Relaxed structures from a DFT study of a Si vacancy near the interface of Si4O5N2 on Si(001)

They can include metastable forms and reference structures, such as a clean host or a free molecule. Learned potentials proposed many of the starting structures, and made any amorphous part.

A periodic cell (H12N44O108Si307, charge +2), relaxed in HSE06:
471
Lattice="11.5491 11.5491 0 -11.5491 11.5491 0 -0.5436 -0.5228 28.8671" pbc="T T T"
O -0.647 7.264 0.156
O -0.648 18.835 0.164
O -11.165 11.361 0.34
O -8.252 11.334 0.351
O 0.382 11.342 0.368
O 3.27 11.394 0.373
Si -1.265 11.416 0.524
Si 10.294 11.423 0.517
Si -2.247 3.841 0.573
Si -6.609 11.275 0.628
Si -2.257 15.384 0.569
O 5.14 17.589 0.618
Si 2.191 3.616 0.677
Si -6.981 7.554 0.669
Si 4.897 11.29 0.663
Si 2.169 15.162 0.65
O 5.298 6.24 0.775
Si 4.526 7.654 0.841
Si -6.376 14.918 0.841
Si 5.14 14.889 0.86
Si -2.086 7.441 0.986
Si -2.089 18.988 0.998
Si 2.268 19.154 1.034
Si 2.239 7.662 1.115
Si -9.707 11.374 1.139
Si 1.824 11.371 1.176
Si -1.995 13.341 1.822
Si 9.595 13.351 1.822
O -6.003 8.087 1.856
Si -2.011 9.565 1.951
Si 9.524 9.574 1.956
Si 1.776 17.099 2.049
Si 1.786 5.573 2.071
Si 5.571 13.01 2.14
Si -6.072 13.058 2.12
Si -6.073 16.84 2.126
Si 5.464 16.825 2.068
Si 1.854 1.859 2.24
Si -2.157 5.52 2.226
O 5.152 8.253 2.231
Si 1.79 13.415 2.248
Si -2.177 17.061 2.23
Si -6.022 9.679 2.298
Si 1.802 20.989 2.393
Si 1.856 9.505 2.538
Si 5.351 9.851 2.545
Si -3.971 13.278 3.264
Si 7.647 13.31 3.285
Si -0.174 1.872 3.424
Si -4.143 5.614 3.42
Si -3.934 9.649 3.391
Si 7.58 9.636 3.397
Si -0.224 13.416 3.442
Si 3.753 13.529 3.432
Si -0.163 17.11 3.44
Si -0.154 5.567 3.454
Si -0.245 9.446 3.516
Si -4.136 17.139 3.469
Si 3.635 17.131 3.509
Si -0.235 21.004 3.517
Si 3.634 5.654 3.558
Si -7.841 13.312 3.638
Si -7.87 9.577 3.746
Si 3.492 9.949 4.208
Si -4.048 7.614 4.71
Si 7.495 7.607 4.727
Si 7.527 15.223 4.748
Si -0.202 7.499 4.832
Si -0.155 11.423 4.763
Si 11.385 11.448 4.774
Si -3.938 11.483 4.809
Si 7.662 11.479 4.784
Si -4.039 15.182 4.764
Si -0.199 19.049 4.817
Si -0.159 3.706 4.875
Si 3.701 3.731 4.928
Si 3.65 7.638 4.942
Si -0.177 15.257 4.872
Si 3.69 19.077 4.894
Si -7.891 11.469 5.048
Si 3.716 15.274 4.968
Si 1.923 11.227 5.915
Si -2.147 7.529 6.145
Si -2.14 19.074 6.145
Si -2.114 3.707 6.178
Si 1.755 3.667 6.248
Si 1.707 7.492 6.233
Si 5.632 7.535 6.188
Si -5.906 7.554 6.184
Si -5.868 11.422 6.216
Si -2.037 11.437 6.194
Si 9.528 11.439 6.227
Si -5.903 15.215 6.223
Si -2.127 15.238 6.184
Si 1.747 15.193 6.231
Si 5.681 15.236 6.219
Si 1.729 19.063 6.191
Si -9.865 11.421 6.257
Si 5.873 11.384 6.29
Si 1.859 13.166 7.418
Si -5.922 9.481 7.548
Si -2.097 9.476 7.506
Si 1.736 9.465 7.489
Si -2.124 17.171 7.547
Si -2.085 21.014 7.514
Si 1.721 21.008 7.533
Si -2.074 1.796 7.574
Si 1.738 1.763 7.615
Si -5.892 5.634 7.562
Si -2.121 5.631 7.552
Si 1.746 5.589 7.605
Si 5.605 9.44 7.553
Si -5.908 13.305 7.592
Si -2.066 13.323 7.57
Si 5.603 13.314 7.559
Si 1.754 17.149 7.575
Si -5.902 17.16 7.561
Si -0.083 13.24 8.841
Si -0.192 5.621 8.938
Si 3.704 5.616 8.925
Si -7.889 9.487 8.867
Si -4.002 9.487 8.906
Si -0.17 9.503 8.872
Si 3.642 9.486 8.871
Si 7.567 9.496 8.912
Si -7.854 13.287 8.921
Si -3.992 13.297 8.938
Si 3.683 13.265 8.899
Si 7.556 13.274 8.924
Si -4.01 17.171 8.947
Si -0.182 17.16 8.917
Si 3.703 17.171 8.912
Si -0.172 21.022 8.908
Si -0.165 1.772 8.966
Si -4.007 5.629 8.951
Si -7.88 7.588 10.248
Si -0.148 7.595 10.247
Si -0.116 15.179 10.212
Si 3.688 15.205 10.235
Si -4.036 3.668 10.254
Si -0.167 3.687 10.3
Si -4.008 7.582 10.277
Si 3.669 7.583 10.253
Si 7.531 7.572 10.273
Si -11.714 11.378 10.311
Si -7.881 11.37 10.283
Si -4.016 11.383 10.316
Si -0.152 11.379 10.293
Si 3.672 11.364 10.283
Si 7.527 11.381 10.324
Si -7.852 15.209 10.262
Si -4.012 15.218 10.267
Si -0.159 19.118 10.265
Si -2.111 3.624 11.601
Si 1.783 3.65 11.634
Si -2.067 7.613 11.606
Si 1.755 7.558 11.648
Si -5.958 7.655 11.602
Si 5.589 7.655 11.606
Si -5.935 15.219 11.621
Si -2.064 15.155 11.558
Si 1.783 15.189 11.613
Si 5.598 15.213 11.61
Si -2.074 19.15 11.613
Si 1.758 19.1 11.648
Si -9.776 11.37 11.686
Si -5.974 11.38 11.659
Si -2.076 11.391 11.665
Si 1.773 11.368 11.682
Si 5.571 11.378 11.666
Si 9.469 11.385 11.681
Si -2.058 5.611 12.811
Si -6.006 5.681 12.823
Si 5.55 5.681 12.831
Si -2.038 17.133 12.793
Si 1.766 17.122 12.942
Si 1.766 5.583 12.953
Si -5.974 13.299 13.012
Si -2.089 13.303 13.037
Si 1.757 13.296 13.049
Si 5.57 13.301 13.013
Si -2.101 1.753 13.05
Si -9.74 9.453 13.075
Si -5.925 9.516 13.106
Si -2.086 9.493 13.062
Si 1.812 9.455 13.077
Si 5.625 9.513 13.112
Si 9.455 9.482 13.069
Si -9.795 13.297 13.055
Si -4.024 5.769 14.01
Si -4.007 17.3 13.999
Si -0.207 5.433 14.231
Si -0.201 16.979 14.228
Si 3.707 5.668 14.294
Si 3.703 17.21 14.287
Si -0.176 1.705 14.433
Si -0.144 9.416 14.393
Si -4.053 13.267 14.366
Si -0.174 13.253 14.428
Si 7.487 13.267 14.375
Si -7.867 13.356 14.428
Si 3.679 13.355 14.429
Si -0.145 20.96 14.394
Si -7.829 9.453 14.519
Si 3.72 9.454 14.524
Si -3.982 9.622 14.503
Si 7.565 9.615 14.511
Si -4.21 3.86 15.265
Si -4.209 15.403 15.265
Si -0.119 7.355 15.518
Si -0.118 18.898 15.518
Si -4.008 7.535 15.561
Si -4 19.069 15.553
Si 3.611 3.806 15.731
Si 3.612 15.354 15.732
Si -0.263 3.614 15.821
Si -11.732 11.31 15.799
Si -0.18 11.312 15.801
Si -7.814 11.445 15.807
Si 3.735 11.446 15.811
Si -0.261 15.16 15.82
Si -7.803 7.459 15.851
Si 3.75 7.461 15.858
Si -3.925 11.534 16.05
Si 7.62 11.531 16.054
Si -2.482 3.858 16.739
Si -2.482 15.401 16.741
Si -2.06 7.072 16.764
Si -5.921 15.987 16.772
Si 5.628 15.992 16.773
Si -2.058 18.612 16.765
Si -5.755 6.793 16.927
Si 5.799 6.787 16.924
Si 1.699 6.873 16.915
Si 1.699 18.416 16.912
Si -9.801 11.738 17.01
Si 1.748 11.735 17.018
H -9.822 13.237 16.99
H 1.729 13.235 17
Si 1.705 4.369 17.053
Si 1.705 15.915 17.054
Si -5.975 11.511 17.308
Si 5.573 11.512 17.313
N -2.258 5.422 17.408
N -2.26 16.965 17.414
Si -1.867 11.509 17.47
Si 9.681 11.509 17.468
O -3.256 2.749 17.751
O -3.255 14.292 17.751
O 1.396 7.837 18.216
O -6.196 10.117 18.2
O 5.354 10.119 18.207
O 1.395 19.377 18.213
O -5.507 15.494 18.314
O 6.041 15.497 18.315
N -1.793 7.634 18.397
O -2.078 10.228 18.439
O 9.472 10.226 18.435
N -5.908 12.894 18.422
N 5.641 12.897 18.423
N -1.797 19.178 18.397
O -1.31 1.109 18.529
O 1.978 3.709 18.536
O -5.245 6.98 18.478
O 6.311 6.978 18.475
O -1.305 12.654 18.534
O 1.98 15.258 18.54
Si -4.652 14.141 18.59
Si 6.897 14.146 18.591
Si -1.857 6.012 18.944
Si -1.862 17.558 18.949
Si -9.706 11.501 19.349
Si -2.163 8.939 19.41
Si 1.844 11.502 19.358
Si -2.165 20.487 19.407
O -0.429 5.455 19.461
Si -7.126 9.946 19.545
O -0.434 17.002 19.467
O -8.132 8.671 19.557
O 3.42 8.674 19.564
Si 4.426 9.949 19.553
N -7.993 11.451 19.604
N 3.558 11.453 19.611
Si 1.815 8.374 19.677
Si 1.812 19.921 19.672
Si -7.016 12.874 19.789
Si 4.535 12.877 19.791
N 1.042 1.49 19.935
Si -4.412 7.074 19.87
N 1.044 13.04 19.942
Si -4.414 18.626 19.872
Si -0.681 1.314 20.032
Si 1.916 3.043 20.019
N -3.749 8.675 20.008
N 7.798 8.677 20.008
N -10.36 9.989 20.03
N 1.193 9.991 20.047
Si -0.68 12.863 20.038
Si 1.917 14.594 20.024
N -3.07 5.938 20.122
O -4.15 13.863 20.092
O 7.401 13.866 20.092
N -3.073 17.491 20.132
N -8.075 14.074 20.567
N 3.475 14.076 20.573
O 1.355 7.107 20.667
O -1.17 9.028 20.741
O 1.35 18.657 20.667
O -1.17 20.574 20.736
Si 0.439 5.713 20.811
O -6.139 9.713 20.801
O 5.413 9.716 20.809
O -3.997 11.252 20.822
O 7.555 11.254 20.819
Si 0.435 17.263 20.816
O -1.402 2.482 20.902
H -5.419 6.851 20.911
H 6.125 6.858 20.911
O -0.923 11.538 20.919
O 10.618 11.534 20.903
O -1.407 14.033 20.899
O 1.315 4.303 20.957
O 1.315 15.854 20.961
Si -4.539 9.748 21.066
Si 7.015 9.751 21.069
Si -0.091 10.185 21.18
Si -4.51 12.741 21.228
Si 7.044 12.743 21.227
Si -0.092 21.734 21.164
N -6.189 12.72 21.336
N 5.364 12.721 21.337
Si -2.541 5.658 21.727
Si -2.548 17.211 21.738
N -0.805 5.897 22.027
N -0.809 17.443 22.034
H -8.649 12.069 22.086
H 2.901 12.07 22.093
Si -7.677 13.165 22.07
Si 3.878 13.162 22.073
O -2.908 4.163 22.211
O -2.91 15.712 22.218
Si -2.298 2.675 22.262
Si -2.302 14.222 22.26
O -3.57 13.221 22.45
O 7.983 13.22 22.449
O -3.475 6.688 22.562
O -4.253 9.264 22.598
O 7.313 9.271 22.601
O -3.487 18.238 22.577
O 0.547 10.344 22.679
O -10.994 10.354 22.655
Si -4.343 7.816 23.313
Si 7.209 7.83 23.33
O -5.929 7.429 23.376
O 5.615 7.482 23.411
O -1.397 2.452 23.577
O -7.608 13.596 23.645
O -1.393 13.987 23.567
H 1.261 4.775 23.722
Si -0.602 6.188 23.715
O 3.96 13.582 23.652
H 1.277 16.339 23.717
Si -0.606 17.729 23.723
O -0.753 7.768 24.088
Si -10.547 10.885 24.147
O -0.774 19.309 24.087
Si 1.007 10.881 24.166
H -4.499 4.392 24.343
N 0.841 5.481 24.31
H -4.487 15.94 24.347
N 0.839 17.022 24.318
O -8.335 8.085 24.355
O 3.222 8.129 24.405
O -9.053 11.501 24.376
O 2.509 11.487 24.383
O -1.917 5.561 24.451
O -1.92 17.104 24.462
O 0.024 0.533 24.596
O 0.044 12.092 24.614
Si -6.852 7.516 24.7
Si 4.696 7.54 24.739
Si -1.069 1.659 24.938
N -3.742 7.758 24.92
Si -7.975 12.598 24.916
Si 3.578 12.591 24.921
Si -1.068 13.208 24.937
N -3.741 19.317 24.938
N 0.869 21.037 25.127
N -4.45 4.955 25.18
N 0.883 9.496 25.17
N -4.454 16.52 25.172
Si -3.182 6.102 25.307
Si -3.182 17.655 25.316
O -6.951 6.033 25.391
O 4.589 6.045 25.393
Si -0.643 8.763 25.366
O -6.647 11.822 25.427
Si -0.654 20.313 25.357
O -1.771 9.909 25.471
O 9.769 9.913 25.475
O 4.893 11.817 25.469
Si -9.367 8.501 25.554
Si 2.186 8.5 25.612
O -2.338 12.467 25.618
O 9.203 12.473 25.617
N -6.187 8.629 25.834
N 5.361 8.612 25.918
O -0.514 2.747 25.988
Si 1.325 5.547 25.961
Si -4.506 8.843 26.04
O -0.546 14.319 25.98
Si 1.33 17.105 25.967
Si 7.049 8.841 26.072
N -4.287 10.567 26.052
N 7.253 10.566 26.073
O -8.503 13.509 26.149
O 3.031 13.515 26.136
Si -5.819 5.155 26.181
Si -5.823 16.713 26.172
O 1.796 18.627 26.233
O 1.792 7.064 26.254
Si -2.655 11.02 26.265
Si 8.889 11.027 26.267
O 2.454 4.466 26.375
O 2.46 16.028 26.412
O -0.666 7.909 26.735
O -8.609 9.375 26.67
Si -5.638 11.48 26.664
Si 5.911 11.478 26.697
O -0.669 19.466 26.731
O 2.943 9.307 26.783
N -6.462 15.248 26.805
N 5.084 15.236 26.832
N -2.694 6.169 26.933
N -2.693 17.714 26.943
N -0.02 5.243 27.002
Si 3.388 14.846 27.014
Si -8.155 14.86 27.008
N -0.017 16.805 27.005
Si -7.112 9.112 27.182
Si -0.418 3.605 27.343
Si 4.457 9.104 27.273
O -5.11 12.861 27.332
Si -0.421 15.167 27.336
O -5.262 6.031 27.438
Si -1.105 6.504 27.416
O 6.458 12.86 27.352
O -5.271 17.6 27.426
Si -1.105 18.065 27.423
O -4.11 8.386 27.555
O 7.468 8.389 27.58
Si -3.929 6.805 27.938
N -6.47 10.549 27.891
N 5.076 10.573 27.948
O -2.32 11.024 27.859
O 9.216 11.037 27.862
Si -5.495 14.326 27.941
Si -3.932 18.347 27.949
Si 6.053 14.312 27.959
O -7.184 7.911 28.246
O 0.696 14.406 28.217
O 0.676 2.871 28.267
O -1.73 3.561 28.255
O -1.684 15.135 28.31
O 4.471 8.038 28.479
O -4.136 14.988 28.508
H 1.198 18.836 28.544
O -4.176 3.443 28.581
H 1.116 7.52 28.683
N 3.163 14.544 28.746
N -8.374 14.626 28.739

A periodic cell (H12N44O108Si307, charge +1, net moment 1 μB), relaxed in HSE06:
471
Lattice="11.5491 11.5491 0 -11.5491 11.5491 0 -0.5436 -0.5228 28.8671" pbc="T T T"
O -0.656 7.263 0.155
O -0.652 18.837 0.168
O -8.257 11.329 0.349
O -11.168 11.355 0.34
O 0.374 11.353 0.362
O 3.263 11.389 0.372
Si -1.272 11.418 0.527
Si 10.29 11.421 0.525
Si -2.249 3.834 0.575
Si -6.614 11.272 0.633
Si -2.26 15.383 0.576
O 5.144 17.584 0.621
Si 2.188 3.608 0.68
Si -6.982 7.547 0.674
Si 4.89 11.286 0.675
Si 2.176 15.142 0.67
O 5.298 6.241 0.779
Si 4.514 7.65 0.844
Si -6.377 14.92 0.846
Si 5.148 14.875 0.865
Si -2.096 7.435 0.988
Si -2.092 18.992 1.007
Si 2.269 19.14 1.045
Si 2.224 7.641 1.095
Si -9.711 11.366 1.142
Si 1.815 11.36 1.177
Si -1.995 13.34 1.828
Si 9.59 13.347 1.828
O -5.999 8.087 1.853
Si -2.03 9.563 1.946
Si 9.508 9.579 1.966
Si 1.781 5.561 2.07
Si 5.569 13.009 2.148
Si -6.073 13.057 2.121
Si -6.075 16.842 2.131
Si 5.466 16.814 2.07
Si 1.778 17.084 2.061
Si 1.851 1.852 2.243
Si -2.163 5.514 2.228
O 5.124 8.251 2.237
Si -2.182 17.062 2.235
Si -6.031 9.676 2.303
Si 1.811 13.39 2.278
Si 1.794 20.98 2.395
Si 1.83 9.479 2.515
Si 5.327 9.851 2.555
Si -3.973 13.279 3.268
Si 7.647 13.29 3.294
Si -0.175 1.867 3.427
Si -4.146 5.607 3.427
Si -3.944 9.649 3.393
Si 7.561 9.659 3.406
Si -0.22 13.406 3.444
Si -0.166 17.106 3.445
Si -0.158 5.562 3.454
Si -0.264 9.439 3.502
Si 3.768 13.46 3.5
Si -4.141 17.147 3.475
Si 3.641 17.113 3.516
Si -0.242 21.005 3.52
Si 3.627 5.651 3.559
Si -7.842 13.306 3.64
Si -7.878 9.568 3.748
Si 3.45 9.949 4.185
Si -4.053 7.612 4.71
Si 7.483 7.62 4.727
Si -0.209 7.498 4.828
Si -0.165 11.41 4.76
Si 11.386 11.448 4.783
Si -3.942 11.484 4.811
Si 7.635 11.485 4.823
Si -4.041 15.186 4.765
Si 7.52 15.213 4.752
Si -0.206 19.049 4.819
Si -0.164 3.703 4.877
Si 3.698 3.728 4.927
Si 3.643 7.64 4.932
Si -0.176 15.25 4.873
Si 3.689 19.066 4.896
Si 3.725 15.258 4.978
Si -7.889 11.463 5.05
Si 1.921 11.207 5.883
Si -2.151 7.527 6.145
Si 5.685 11.436 6.135
Si -2.149 19.084 6.144
Si -2.119 3.701 6.181
Si 1.753 3.666 6.248
Si 1.703 7.494 6.228
Si -5.907 7.554 6.188
Si 5.618 7.568 6.19
Si -5.869 11.425 6.217
Si -2.041 11.435 6.19
Si 9.518 11.446 6.208
Si -5.905 15.224 6.224
Si -2.127 15.239 6.184
Si 1.75 15.186 6.232
Si 5.682 15.226 6.24
Si 1.725 19.06 6.191
Si -9.861 11.42 6.254
Si 1.868 13.149 7.402
Si -5.925 9.483 7.548
Si -2.101 9.476 7.505
Si 1.733 9.467 7.486
Si 5.607 9.51 7.51
Si 9.455 9.478 7.512
Si -2.127 17.176 7.543
Si 1.718 21.007 7.533
Si 1.738 1.761 7.615
Si -5.89 5.634 7.563
Si -2.124 5.628 7.551
Si 1.744 5.591 7.601
Si -5.908 13.311 7.591
Si -2.063 13.321 7.567
Si 5.636 13.288 7.557
Si 9.474 13.34 7.578
Si 1.754 17.145 7.574
Si -5.905 17.179 7.552
Si 3.656 9.493 8.845
Si -0.074 13.236 8.829
Si -0.192 5.622 8.935
Si 3.704 5.623 8.921
Si -7.892 9.488 8.866
Si -4.004 9.488 8.905
Si -0.171 9.502 8.867
Si 7.537 9.506 8.886
Si -7.853 13.291 8.919
Si -3.99 13.3 8.935
Si 3.7 13.266 8.875
Si 7.549 13.289 8.925
Si -4.014 17.181 8.942
Si -0.184 17.162 8.914
Si 3.704 17.171 8.911
Si -0.18 21.025 8.901
Si -0.167 1.772 8.963
Si -4.006 5.628 8.955
Si -7.88 7.589 10.247
Si -0.148 7.596 10.245
Si 3.671 7.596 10.24
Si -0.113 15.176 10.204
Si 3.69 15.199 10.224
Si -4.023 3.668 10.259
Si -0.164 3.687 10.298
Si -4.006 7.583 10.277
Si 7.532 7.59 10.259
Si -11.713 11.378 10.309
Si -7.88 11.372 10.281
Si -4.015 11.386 10.314
Si -0.15 11.379 10.288
Si 3.673 11.367 10.267
Si 7.532 11.385 10.314
Si -7.851 15.215 10.258
Si -4.011 15.225 10.26
Si -0.16 19.122 10.261
Si -2.107 3.633 11.606
Si 1.785 3.654 11.632
Si -2.064 7.614 11.606
Si 1.76 7.562 11.64
Si -5.957 7.655 11.601
Si 5.592 7.66 11.596
Si -5.933 15.223 11.617
Si -2.062 15.157 11.551
Si 1.786 15.19 11.606
Si 5.601 15.214 11.602
Si 1.757 19.102 11.645
Si -2.079 19.152 11.606
Si -9.776 11.372 11.683
Si -5.973 11.382 11.656
Si -2.073 11.394 11.66
Si 1.778 11.37 11.671
Si 5.573 11.381 11.652
Si 9.466 11.386 11.675
Si -2.051 5.615 12.815
Si -6.004 5.679 12.82
Si 5.553 5.688 12.825
Si -2.036 17.136 12.786
Si 1.77 5.589 12.948
Si 1.767 17.123 12.937
Si -2.098 1.754 13.047
Si -5.973 13.302 13.009
Si -2.088 13.306 13.032
Si 1.758 13.297 13.041
Si 5.571 13.3 13.005
Si -9.739 9.454 13.073
Si -5.924 9.518 13.104
Si -2.084 9.496 13.059
Si 1.814 9.459 13.07
Si 5.625 9.518 13.103
Si 9.457 9.485 13.064
Si -9.793 13.3 13.052
Si -4.022 5.769 14.007
Si -4.004 17.302 13.994
Si -0.201 5.44 14.232
Si -0.2 16.982 14.224
Si 3.711 5.671 14.289
Si 3.704 17.211 14.284
Si -0.176 1.707 14.43
Si -0.141 9.419 14.39
Si -4.051 13.27 14.362
Si -0.172 13.256 14.423
Si 7.488 13.268 14.369
Si -7.866 13.359 14.425
Si 3.681 13.357 14.423
Si -0.145 20.962 14.392
Si -7.828 9.454 14.516
Si 3.723 9.456 14.517
Si -3.98 9.624 14.5
Si 7.566 9.617 14.504
Si -4.208 3.86 15.262
Si -4.208 15.406 15.262
Si -0.114 7.36 15.519
Si -0.116 18.9 15.515
Si -3.998 19.071 15.549
Si -4.006 7.536 15.558
Si 3.613 3.809 15.728
Si 3.613 15.355 15.728
Si -0.26 3.617 15.819
Si -7.802 7.46 15.848
Si -11.731 11.312 15.797
Si -0.179 11.316 15.798
Si -7.812 11.447 15.804
Si 3.736 11.447 15.807
Si -0.26 15.162 15.815
Si 3.753 7.465 15.854
Si -3.924 11.536 16.047
Si 7.62 11.532 16.05
Si -2.48 3.859 16.736
Si -2.48 15.403 16.738
Si -2.058 7.074 16.76
Si -5.92 15.99 16.77
Si 5.629 15.993 16.77
Si -2.057 18.613 16.762
Si -5.753 6.794 16.923
Si 5.802 6.789 16.92
Si 1.703 6.876 16.913
Si 1.701 18.416 16.909
Si -9.8 11.739 17.008
Si 1.75 11.737 17.015
H -9.82 13.239 16.994
H 1.732 13.237 17.004
Si 1.707 4.371 17.05
Si 1.707 15.915 17.051
Si -5.974 11.514 17.305
Si 5.574 11.514 17.31
N -2.257 5.425 17.406
N -2.258 16.966 17.414
Si -1.866 11.512 17.468
Si 9.681 11.51 17.465
O -3.254 2.753 17.752
O -3.254 14.295 17.751
O 1.4 7.837 18.218
O -6.195 10.119 18.199
O 5.354 10.121 18.207
O 1.396 19.375 18.214
O -5.506 15.495 18.313
O 6.041 15.498 18.314
N -1.792 7.636 18.396
O -2.075 10.231 18.439
O 9.472 10.228 18.436
N -5.907 12.895 18.422
N 5.641 12.898 18.423
N -1.797 19.179 18.397
O -1.311 1.109 18.53
O 1.981 3.712 18.537
O -5.245 6.982 18.476
O 6.314 6.98 18.473
O -1.307 12.656 18.537
O 1.98 15.261 18.54
Si -4.651 14.143 18.588
Si 6.898 14.147 18.588
Si -1.857 6.014 18.941
Si -1.862 17.56 18.948
Si -9.705 11.502 19.346
Si -2.162 8.941 19.408
Si 1.844 11.503 19.355
Si -2.165 20.488 19.405
O -0.429 5.456 19.461
Si -7.125 9.948 19.544
O -0.434 17.004 19.469
O -8.131 8.673 19.557
O 3.421 8.675 19.568
Si 4.427 9.951 19.553
N -7.992 11.453 19.605
N 3.558 11.455 19.611
Si 1.816 8.375 19.678
Si 1.813 19.921 19.671
Si -7.015 12.876 19.788
Si 4.535 12.879 19.79
N 1.043 1.491 19.935
Si -4.412 7.076 19.867
N 1.044 13.041 19.942
Si -4.413 18.627 19.869
Si -0.681 1.314 20.032
Si 1.917 3.045 20.018
N -3.749 8.677 20.007
N 7.8 8.678 20.008
N -10.359 9.99 20.029
N 1.193 9.992 20.046
Si -0.679 12.864 20.039
Si 1.917 14.596 20.023
N -3.069 5.94 20.12
O -4.148 13.864 20.091
O 7.401 13.866 20.09
N -3.072 17.492 20.132
N -8.075 14.074 20.568
N 3.475 14.076 20.574
O 1.355 7.108 20.669
O -1.17 9.03 20.741
O 1.35 18.659 20.669
O -1.169 20.574 20.735
Si 0.438 5.714 20.811
O -6.139 9.716 20.8
O 5.414 9.718 20.809
O -3.996 11.253 20.824
O 7.556 11.254 20.821
Si 0.435 17.264 20.817
O -1.401 2.481 20.905
H -5.418 6.853 20.908
H 6.126 6.859 20.908
O -0.922 11.538 20.919
O 10.621 11.534 20.905
O -1.403 14.033 20.905
O 1.315 4.303 20.957
O 1.315 15.855 20.962
Si -4.539 9.749 21.066
Si 7.016 9.751 21.07
Si -0.09 10.185 21.179
Si -4.508 12.743 21.227
Si 7.043 12.744 21.226
Si -0.09 21.734 21.163
N -6.187 12.722 21.336
N 5.364 12.721 21.336
Si -2.542 5.66 21.726
Si -2.547 17.212 21.739
N -0.807 5.897 22.026
N -0.809 17.443 22.037
H -8.646 12.065 22.086
H 2.902 12.068 22.091
Si -7.676 13.163 22.07
Si 3.878 13.161 22.074
O -2.909 4.163 22.208
O -2.91 15.713 22.218
Si -2.299 2.675 22.263
Si -2.3 14.224 22.265
O -3.569 13.222 22.45
O 7.982 13.222 22.449
O -3.479 6.688 22.559
O -4.254 9.263 22.597
O 7.312 9.27 22.602
O -3.488 18.238 22.576
O -10.993 10.35 22.655
O 0.547 10.344 22.679
Si -4.347 7.815 23.313
Si 7.208 7.829 23.333
O -5.933 7.43 23.375
O 5.614 7.482 23.413
O -1.402 2.452 23.58
O -7.609 13.593 23.645
O -1.395 13.991 23.576
H 1.244 4.759 23.726
Si -0.606 6.186 23.716
O 3.958 13.579 23.652
H 1.261 16.32 23.729
Si -0.608 17.727 23.727
O -0.755 7.766 24.088
Si -10.55 10.882 24.148
O -0.775 19.308 24.089
Si 1.005 10.88 24.168
H -4.501 4.388 24.341
N 0.836 5.476 24.309
H -4.488 15.939 24.349
N 0.836 17.017 24.324
O -1.923 5.56 24.447
O -8.338 8.083 24.355
O 3.221 8.128 24.404
O -9.057 11.501 24.376
O 2.506 11.487 24.384
O -1.923 17.103 24.462
O 0.018 0.529 24.591
O 0.04 12.091 24.614
Si -6.856 7.513 24.7
Si 4.695 7.538 24.742
Si -1.073 1.656 24.941
N -3.746 7.756 24.919
Si -7.977 12.596 24.918
Si 3.577 12.589 24.924
Si -1.069 13.207 24.945
N -3.743 19.315 24.941
N 0.866 21.034 25.128
N -4.455 4.952 25.176
N 0.88 9.494 25.169
N -4.456 16.518 25.174
Si -3.187 6.099 25.307
Si -3.184 17.653 25.322
O -6.955 6.027 25.386
O 4.588 6.043 25.393
Si -0.646 8.76 25.368
O -6.652 11.817 25.428
Si -0.657 20.31 25.362
O -1.774 9.907 25.473
O 9.767 9.91 25.48
O 4.89 11.813 25.47
Si -9.37 8.497 25.555
Si 2.184 8.498 25.611
O -2.342 12.464 25.617
O 9.201 12.469 25.619
N -6.192 8.624 25.835
N 5.358 8.61 25.921
O -0.514 2.743 25.988
Si 1.32 5.543 25.962
Si -4.511 8.839 26.041
O -0.543 14.311 25.994
Si 1.328 17.099 25.974
Si 7.046 8.838 26.077
N -4.292 10.563 26.051
N 7.25 10.562 26.075
O -8.505 13.509 26.149
O 3.028 13.514 26.137
Si -5.824 5.149 26.178
O 1.787 7.061 26.246
Si -5.825 16.71 26.175
O 1.794 18.623 26.232
Si -2.66 11.018 26.267
Si 8.885 11.024 26.274
O 2.451 4.464 26.374
O 2.458 16.023 26.417
O -0.669 7.905 26.734
O -8.611 9.372 26.67
Si -5.643 11.475 26.667
Si 5.906 11.475 26.703
O -0.669 19.458 26.731
O 2.94 9.304 26.781
N -6.464 15.245 26.807
N 5.082 15.232 26.831
N -2.697 6.165 26.93
N -2.694 17.711 26.947
N -0.024 5.239 27.002
Si 3.387 14.841 27.023
Si -8.157 14.859 27.013
N -0.017 16.798 27.014
Si -7.116 9.106 27.186
Si -0.418 3.6 27.346
Si 4.453 9.101 27.28
O -5.118 12.857 27.333
O 6.457 12.858 27.347
O -5.266 6.029 27.431
Si -1.109 6.5 27.418
Si -0.417 15.159 27.352
O -5.271 17.598 27.427
Si -1.106 18.059 27.43
O -4.112 8.381 27.553
O 7.467 8.385 27.582
Si -3.933 6.798 27.938
N -6.473 10.543 27.893
O -2.33 11.024 27.86
O 9.214 11.035 27.866
Si -5.497 14.323 27.946
N 5.071 10.571 27.952
Si 6.052 14.308 27.963
Si -3.933 18.344 27.956
O -7.193 7.902 28.245
O 0.693 14.395 28.238
O 0.681 2.865 28.262
O -1.728 3.557 28.259
O -1.685 15.136 28.318
O 4.464 8.029 28.477
O -4.134 14.981 28.505
O -4.171 3.44 28.571
H 1.115 7.466 28.648
H 1.202 18.816 28.552
N -8.375 14.624 28.741
N 3.165 14.536 28.752
